Relaxed crystal structures

La3GeSe2 (Immm), relaxed in r2SCAN:
{"group": "Immm", "cell": {"a": 4.382, "b": 6.159, "c": 13.117}, "sites": [["La", "2a", 0, 0, 0], ["La", "4i", 0, 0, 0.339], ["Ge", "2d", 0.5, 0, 0.5], ["Se", "4j", 0.5, 0, 0.1674]]}

Ac3GeSe2 (Immm), relaxed in r2SCAN:
{"group": "Immm", "cell": {"a": 4.557, "b": 6.393, "c": 13.609}, "sites": [["Ac", "2a", 0, 0, 0], ["Ac", "4i", 0, 0, 0.3402], ["Ge", "2d", 0.5, 0, 0.5], ["Se", "4j", 0.5, 0, 0.1675]]}

Ac3GeS2 (Immm), relaxed in r2SCAN:
{"group": "Immm", "cell": {"a": 4.477, "b": 6.255, "c": 13.237}, "sites": [["Ac", "2a", 0, 0, 0], ["Ac", "4i", 0, 0, 0.3342], ["Ge", "2d", 0.5, 0, 0.5], ["S", "4j", 0.5, 0, 0.1656]]}

Ac3GeS2 (I4/mmm), relaxed in r2SCAN:
{"group": "I4/mmm", "cell": {"a": 4.43, "c": 18.851}, "sites": [["Ac", "2a", 0, 0, 0], ["Ac", "4e", 0, 0, 0.3353], ["Ge", "2b", 0, 0, 0.5], ["S", "4e", 0, 0, 0.1699]]}

Ac3GeS2 (Pmma), relaxed in r2SCAN:
{"group": "Pmma", "cell": {"a": 6.256, "b": 6.258, "c": 18.889}, "sites": [["Ac", "2e", 0.25, 0, 0.2515], ["Ac", "2e", 0.25, 0, 0.9162], ["Ac", "2e", 0.25, 0, 0.5833], ["Ac", "2f", 0.25, 0.5, 0.0837], ["Ac", "2f", 0.25, 0.5, 0.4172], ["Ac", "2f", 0.25, 0.5, 0.7497], ["Ge", "2e", 0.25, 0, 0.0846], ["Ge", "2f", 0.25, 0.5, 0.2548], ["S", "2e", 0.25, 0, 0.4206], ["S", "2e", 0.25, 0, 0.745], ["S", "2f", 0.25, 0.5, 0.9143], ["S", "2f", 0.25, 0.5, 0.5826]]}

Ac3SiS2 (Pmma), relaxed in r2SCAN:
{"group": "Pmma", "cell": {"a": 6.246, "b": 6.247, "c": 18.87}, "sites": [["Ac", "2e", 0.25, 0, 0.2511], ["Ac", "2e", 0.25, 0, 0.9166], ["Ac", "2e", 0.25, 0, 0.5834], ["Ac", "2f", 0.25, 0.5, 0.0838], ["Ac", "2f", 0.25, 0.5, 0.4163], ["Ac", "2f", 0.25, 0.5, 0.7501], ["Si", "2e", 0.25, 0, 0.0846], ["Si", "2f", 0.25, 0.5, 0.2549], ["S", "2e", 0.25, 0, 0.4207], ["S", "2e", 0.25, 0, 0.7449], ["S", "2f", 0.25, 0.5, 0.9143], ["S", "2f", 0.25, 0.5, 0.5826]]}

Ac3SnS2 (Pmma), relaxed in r2SCAN:
{"group": "Pmma", "cell": {"a": 6.402, "b": 6.401, "c": 19.139}, "sites": [["Ac", "2e", 0.25, 0, 0.2576], ["Ac", "2e", 0.25, 0, 0.91], ["Ac", "2e", 0.25, 0, 0.5828], ["Ac", "2f", 0.25, 0.5, 0.079], ["Ac", "2f", 0.25, 0.5, 0.4224], ["Ac", "2f", 0.25, 0.5, 0.7485], ["Sn", "2e", 0.25, 0, 0.0842], ["Sn", "2f", 0.25, 0.5, 0.254], ["S", "2e", 0.25, 0, 0.4228], ["S", "2e", 0.25, 0, 0.7418], ["S", "2f", 0.25, 0.5, 0.9124], ["S", "2f", 0.25, 0.5, 0.583]]}

Ac3GeS2 (C2/c), relaxed in r2SCAN:
{"group": "C2/c", "cell": {"a": 7.661, "b": 13.315, "c": 7.715, "beta": 109.58}, "sites": [["Ac", "4c", 0.25, 0.25, 0], ["Ac", "8f", 0.251, 0.0827, 0.4996], ["Ge", "4e", 0, 0.5843, 0.25], ["S", "4e", 0, 0.2509, 0.25], ["S", "4e", 0, 0.9166, 0.25]]}
